Relaxed structures: P63mc ZnO(10-10) on P63mc BeO(0001)A

3 cells of ZnO(10-10) on 8 of BeO(0001)A, with [0001] along [11-20]; the film is strained by +3.4% and −3.9% in the plane and +0.6% along its normal. The learned potential PET-MAD placed the film on the substrate, for up to three pairs of terminations. DFT then relaxed up to 6 Å on each side of the interface, with the rest of the substrate held and the rest of the film rigid, and the same atoms of each slab alone.

The strained slab of P63mc ZnO(10-10) alone (48 O and 48 Zn atoms), relaxed in r2SCAN+rVV10:
96
Lattice="5.3774 0 0 0 9.3139 0 0 0 34.56" pbc="T T F"
O 4.968 0.814 6.96
O 4.969 3.918 6.96
O 4.969 7.024 6.96
Zn 1.382 0.818 7.313
Zn 1.383 3.922 7.313
Zn 1.382 7.027 7.313
Zn 4.269 2.367 7.812
Zn 4.269 5.472 7.811
Zn 4.269 8.576 7.811
O 2.304 2.369 7.947
O 2.305 5.475 7.948
O 2.305 8.579 7.948
O 4.995 2.364 9.737
O 4.995 5.468 9.736
O 4.995 8.573 9.736
Zn 1.575 2.365 9.829
Zn 1.575 5.47 9.828
Zn 1.575 8.575 9.829
O 2.321 0.814 10.748
Zn 4.302 0.811 10.709
O 2.321 3.917 10.748
Zn 4.302 3.916 10.709
O 2.321 7.022 10.748
Zn 4.302 7.02 10.709
Zn 1.597 0.808 12.571
O 4.993 0.812 12.563
Zn 1.597 3.913 12.571
O 4.993 3.917 12.563
Zn 1.597 7.018 12.571
O 4.993 7.022 12.563
Zn 4.285 2.362 13.543
Zn 4.285 5.467 13.543
Zn 4.285 8.571 13.543
O 2.304 2.363 13.551
O 2.304 5.468 13.551
O 2.304 8.573 13.551
Zn 1.597 2.361 15.386
O 4.993 2.365 15.379
Zn 1.597 5.465 15.386
O 4.993 5.469 15.379
Zn 1.597 8.57 15.386
O 4.993 8.574 15.379
O 2.304 0.811 16.367
Zn 4.285 0.81 16.359
O 2.304 3.916 16.367
Zn 4.285 3.914 16.359
O 2.304 7.02 16.367
Zn 4.285 7.019 16.359
Zn 1.597 0.808 18.202
O 4.993 0.812 18.195
Zn 1.597 3.913 18.202
O 4.993 3.917 18.195
Zn 1.597 7.018 18.202
O 4.993 7.022 18.195
O 2.304 2.363 19.183
Zn 4.285 2.362 19.175
O 2.304 5.468 19.183
Zn 4.285 5.467 19.175
O 2.304 8.573 19.183
Zn 4.285 8.571 19.175
Zn 1.597 2.361 21.018
O 4.993 2.365 21.01
Zn 1.597 5.465 21.018
O 4.993 5.469 21.01
Zn 1.597 8.57 21.018
O 4.993 8.574 21.01
O 2.304 0.811 21.999
Zn 4.285 0.81 21.991
O 2.304 3.916 21.999
Zn 4.285 3.914 21.991
O 2.304 7.02 21.999
Zn 4.285 7.019 21.991
O 5.011 0.814 23.814
O 5.011 3.919 23.814
O 5.011 7.024 23.814
Zn 1.614 0.811 23.853
Zn 1.614 3.916 23.853
Zn 1.614 7.02 23.853
Zn 4.265 2.366 24.734
Zn 4.265 5.471 24.734
Zn 4.265 8.576 24.734
O 2.307 2.364 24.824
O 2.307 5.469 24.824
O 2.307 8.573 24.824
O 4.994 2.371 26.615
O 4.994 5.475 26.615
O 4.994 8.58 26.615
Zn 1.58 2.366 26.75
Zn 1.58 5.471 26.75
Zn 1.58 8.576 26.75
Zn 4.07 0.818 27.249
Zn 4.07 3.923 27.249
Zn 4.07 7.028 27.249
O 2.279 0.814 27.601
O 2.279 3.919 27.601
O 2.279 7.024 27.601

The interface (72 Be, 120 O and 48 Zn atoms), relaxed in r2SCAN+rVV10:
240
Lattice="5.3774 0 0 0 9.3139 0 0 0 56" pbc="T T F"
O 1.344 0.777 7.487
O 2.69 3.108 7.486
O 5.375 3.108 7.487
O 4.032 5.434 7.487
O 0.001 7.765 7.486
O 2.686 7.765 7.487
Be 4.032 3.884 7.891
Be 1.343 8.541 7.891
Be 0.241 1.694 8.007
Be 2.448 1.693 8.005
Be 1.343 3.609 8.002
Be 2.929 6.351 8.007
Be 5.137 6.35 8.005
Be 4.032 8.266 8.002
O 2.703 1.545 9.583
O 5.363 1.545 9.583
O 1.344 3.898 9.582
O 4.032 3.882 9.632
O 0.014 6.202 9.583
O 2.674 6.202 9.583
O 1.344 8.539 9.632
O 4.033 8.555 9.582
Be 1.344 0.745 10.141
Be 4.033 0.777 10.137
Be 2.716 3.122 10.14
Be 5.35 3.122 10.14
Be 1.345 5.434 10.137
Be 4.033 5.402 10.141
Be 0.028 7.779 10.14
Be 2.661 7.779 10.14
O 1.344 0.776 11.775
O 4.033 0.776 11.775
O 0 3.105 11.775
O 2.689 3.105 11.775
O 1.344 5.433 11.775
O 4.033 5.433 11.775
O 0 7.762 11.775
O 2.689 7.762 11.775
Be 0 1.552 12.308
Be 2.689 1.552 12.308
Be 1.344 3.881 12.308
Be 4.033 3.881 12.308
Be 0 6.209 12.308
Be 2.689 6.209 12.308
Be 1.344 8.538 12.308
Be 4.033 8.538 12.308
O 0 1.552 13.958
O 2.689 1.552 13.958
O 1.344 3.881 13.958
O 4.033 3.881 13.958
O 0 6.209 13.958
O 2.689 6.209 13.958
O 1.344 8.538 13.958
O 4.033 8.538 13.958
Be 1.344 0.776 14.491
Be 4.033 0.776 14.491
Be 0 3.105 14.491
Be 2.689 3.105 14.491
Be 1.344 5.433 14.491
Be 4.033 5.433 14.491
Be 0 7.762 14.491
Be 2.689 7.762 14.491
O 1.344 0.776 16.141
O 4.033 0.776 16.141
O 0 3.105 16.141
O 2.689 3.105 16.141
O 1.344 5.433 16.141
O 4.033 5.433 16.141
O 0 7.762 16.141
O 2.689 7.762 16.141
Be 0 1.552 16.674
Be 2.689 1.552 16.674
Be 1.344 3.881 16.674
Be 4.033 3.881 16.674
Be 0 6.209 16.674
Be 2.689 6.209 16.674
Be 1.344 8.538 16.674
Be 4.033 8.538 16.674
O 0 1.552 18.325
O 2.689 1.552 18.325
O 1.344 3.881 18.325
O 4.033 3.881 18.325
O 0 6.209 18.325
O 2.689 6.209 18.325
O 1.344 8.538 18.325
O 4.033 8.538 18.325
Be 1.344 0.776 18.858
Be 4.033 0.776 18.858
Be 0 3.105 18.858
Be 2.689 3.105 18.858
Be 1.344 5.433 18.858
Be 4.033 5.433 18.858
Be 0 7.762 18.858
Be 2.689 7.762 18.858
O 1.344 0.776 20.508
O 4.033 0.776 20.508
O 0 3.105 20.508
O 2.689 3.105 20.508
O 1.344 5.433 20.508
O 4.033 5.433 20.508
O 0 7.762 20.508
O 2.689 7.762 20.508
Be 0 1.552 21.041
Be 2.689 1.552 21.041
Be 1.344 3.881 21.041
Be 4.033 3.881 21.041
Be 0 6.209 21.041
Be 2.689 6.209 21.041
Be 1.344 8.538 21.041
Be 4.033 8.538 21.041
O 4.035 3.859 22.635
O 0.013 1.541 22.688
O 2.676 1.541 22.689
O 1.347 3.917 22.657
O 0.003 6.213 22.696
O 2.685 6.209 22.692
O 4.035 8.523 22.692
O 1.34 8.555 22.704
Be 4.034 0.778 23.199
Be 0.017 3.104 23.156
Be 2.677 3.105 23.157
Be 4.035 5.391 23.218
Be 0.033 7.754 23.246
Be 2.655 7.758 23.228
Be 1.341 5.482 23.278
Be 1.343 0.779 23.354
O 0.081 3.139 24.749
O 4.034 0.721 24.821
O 2.623 3.139 24.756
O 4.033 5.272 24.803
O 0.012 7.775 24.908
O 2.666 7.78 24.861
O 1.34 5.499 25.005
O 1.347 0.823 25.106
Be 1.35 3.952 25.141
Be 4.028 8.509 25.076
Be 4.045 3.653 25.347
Be 2.821 1.685 25.488
Be 5.261 1.69 25.514
Be 2.851 6.241 25.481
Be 5.135 6.259 25.532
Be 1.364 8.547 25.69
O 4.071 2.4 26.447
O 3.944 6.594 26.662
O 1.48 8.339 27.329
O 1.465 2.109 27.766
O 1.542 5.218 27.861
Zn 3.388 8.103 27.948
Zn 3.348 2.145 28.21
Zn 3.445 5.314 28.181
Zn 0.755 0.52 28.589
O 4.141 0.416 28.733
Zn 0.793 3.649 28.746
Zn 0.77 6.75 28.717
O 4.202 3.728 28.97
O 4.258 6.839 29.161
O 1.448 0.505 30.495
Zn 3.433 0.499 30.617
O 1.479 6.778 30.61
O 1.469 3.625 30.654
Zn 3.428 3.644 30.772
Zn 3.415 6.764 30.876
Zn 0.758 2.046 31.584
O 4.147 2.036 31.625
Zn 0.768 5.203 31.593
Zn 0.752 8.32 31.597
O 4.182 5.18 31.705
O 4.168 8.364 31.695
O 1.431 2.086 33.462
Zn 3.412 2.082 33.47
O 1.431 5.19 33.462
Zn 3.412 5.186 33.47
O 1.431 8.295 33.462
Zn 3.412 8.291 33.47
Zn 0.723 0.531 34.443
Zn 0.723 3.635 34.443
Zn 0.723 6.74 34.443
O 4.119 0.532 34.451
O 4.119 3.637 34.451
O 4.119 6.741 34.451
O 1.431 0.533 36.278
Zn 3.412 0.529 36.286
O 1.431 3.638 36.278
Zn 3.412 3.634 36.286
O 1.431 6.742 36.278
Zn 3.412 6.739 36.286
Zn 0.723 2.083 37.259
O 4.119 2.084 37.267
Zn 0.723 5.188 37.259
O 4.119 5.189 37.267
Zn 0.723 8.292 37.259
O 4.119 8.294 37.267
O 1.431 2.086 39.094
Zn 3.412 2.082 39.102
O 1.431 5.19 39.094
Zn 3.412 5.186 39.102
O 1.431 8.295 39.094
Zn 3.412 8.291 39.102
Zn 0.723 0.531 40.075
O 4.119 0.532 40.082
Zn 0.723 3.635 40.075
O 4.119 3.637 40.082
Zn 0.723 6.74 40.075
O 4.119 6.741 40.082
O 1.431 0.533 41.91
Zn 3.412 0.529 41.918
O 1.431 3.638 41.91
Zn 3.412 3.634 41.918
O 1.431 6.742 41.91
Zn 3.412 6.739 41.918
Zn 0.723 2.083 42.89
O 4.119 2.084 42.898
Zn 0.723 5.188 42.89
O 4.119 5.189 42.898
Zn 0.723 8.292 42.89
O 4.119 8.294 42.898
O 1.449 2.088 44.714
O 1.449 5.192 44.714
O 1.449 8.297 44.714
Zn 3.429 2.084 44.752
Zn 3.429 5.189 44.752
Zn 3.429 8.294 44.752
Zn 0.703 0.535 45.633
Zn 0.703 3.64 45.633
Zn 0.703 6.744 45.633
O 4.122 0.533 45.724
O 4.122 3.638 45.724
O 4.122 6.742 45.724
O 1.432 0.539 47.514
O 1.432 3.644 47.514
O 1.432 6.749 47.514
Zn 3.395 0.535 47.649
Zn 3.395 3.64 47.649
Zn 3.395 6.744 47.649
Zn 0.508 2.092 48.148
Zn 0.508 5.196 48.148
Zn 0.508 8.301 48.148
O 4.094 2.088 48.5
O 4.094 5.192 48.5
O 4.094 8.297 48.5
